Relaxed structures: P63/mmc Sr(10-11) on P63/mmc SrAgP(10-10)

2 cells of Sr(10-11) on 2 of SrAgP(10-10), with [1-210] along [1-210]; the film is strained by +3.0% and +2.8% in the plane and −2.4% along its normal. The learned potential PET-MAD placed the film on the substrate, for up to three pairs of terminations. DFT then relaxed up to 6 Å on each side of the interface, with the rest of the substrate held and the rest of the film rigid, and the same atoms of each slab alone.

The interface (Ag24P24Sr40), relaxed in r2SCAN+rVV10:
88
Lattice="4.394 0 0 0 16.5025 0 0 0 48" pbc="T T F"
Ag 2.198 6.186 6.805
Ag 2.198 14.437 6.805
P 0.002 6.184 7.787
P 0.002 14.435 7.787
Sr 2.201 0.007 9.118
Sr 2.197 4.12 9.116
Sr 2.201 8.258 9.118
Sr 2.197 12.371 9.116
P 4.393 2.064 10.217
P 4.393 10.316 10.217
Ag 4.392 6.186 10.318
Ag 4.392 14.438 10.318
Ag 2.199 2.063 11.58
P 2.195 6.192 11.581
Ag 2.199 10.314 11.58
P 2.195 14.443 11.581
Sr 0 0 12.845
Sr 0 4.126 12.845
Sr 0 8.251 12.845
Sr 0 12.377 12.845
P 2.197 2.063 14.113
Ag 2.197 6.188 14.113
P 2.197 10.314 14.113
Ag 2.197 14.44 14.113
Ag 0 2.063 15.382
P 0 6.188 15.382
Ag 0 10.314 15.382
P 0 14.44 15.382
Sr 2.197 0 16.65
Sr 2.197 4.126 16.65
Sr 2.197 8.251 16.65
Sr 2.197 12.377 16.65
P 0 2.063 17.919
Ag 0 6.188 17.919
P 0 10.314 17.919
Ag 0 14.44 17.919
Ag 2.197 2.063 19.187
P 2.197 6.188 19.187
Ag 2.197 10.314 19.187
P 2.197 14.44 19.187
Sr 0 0 20.456
Sr 0 4.126 20.456
Sr 0 8.251 20.456
Sr 0 12.377 20.456
P 2.197 2.063 21.724
Ag 2.197 6.188 21.724
P 2.197 10.314 21.724
Ag 2.197 14.44 21.724
Ag 0 2.063 22.992
P 0 6.188 22.992
Ag 0 10.314 22.992
P 0 14.44 22.992
Sr 2.197 0 24.261
Sr 2.197 4.126 24.261
Sr 2.197 8.251 24.261
Sr 2.197 12.377 24.261
P 4.332 2.079 25.509
Ag 0.01 6.133 25.544
P 0.063 10.33 25.509
Ag 4.385 14.384 25.543
Ag 2.124 2.106 26.766
Ag 2.272 10.358 26.766
P 2.216 6.145 26.894
P 2.18 14.396 26.893
Sr 4.27 0.018 27.895
Sr 0.127 8.27 27.895
Sr 4.295 4.093 28.149
Sr 0.101 12.345 28.149
P 1.981 1.91 29.272
P 2.417 10.162 29.272
Ag 4.022 1.523 30.88
Ag 0.382 9.771 30.886
Sr 2.563 7.531 31.171
Sr 1.84 15.786 31.173
Sr 1.684 3.531 31.843
Sr 2.724 11.785 31.838
Sr 3.708 1.013 34.326
Sr 0.708 9.266 34.324
Sr 3.455 5.454 34.988
Sr 0.966 13.704 34.99
Sr 1.114 2.863 37.587
Sr 3.311 11.114 37.587
Sr 1.108 7.306 38.136
Sr 3.305 15.557 38.136
Sr 3.308 4.712 40.764
Sr 1.111 12.963 40.764
Sr 1.109 0.895 41.256
Sr 3.306 9.146 41.256

The strained slab of P63/mmc Sr(10-11) alone (Sr16), relaxed in r2SCAN+rVV10:
16
Lattice="4.394 0 0 0 16.5025 0 0 0 23.04" pbc="T T F"
Sr 3.333 7.401 6.516
Sr 1.136 15.652 6.516
Sr 1.13 3.581 6.996
Sr 3.327 11.832 6.996
Sr 3.329 1.008 9.635
Sr 1.132 9.259 9.635
Sr 3.319 5.443 10.178
Sr 1.122 13.695 10.178
Sr 1.127 2.842 12.856
Sr 3.324 11.094 12.856
Sr 1.12 7.285 13.405
Sr 3.317 15.537 13.405
Sr 3.32 4.691 16.033
Sr 1.123 12.942 16.033
Sr 1.121 0.874 16.524
Sr 3.318 9.125 16.524
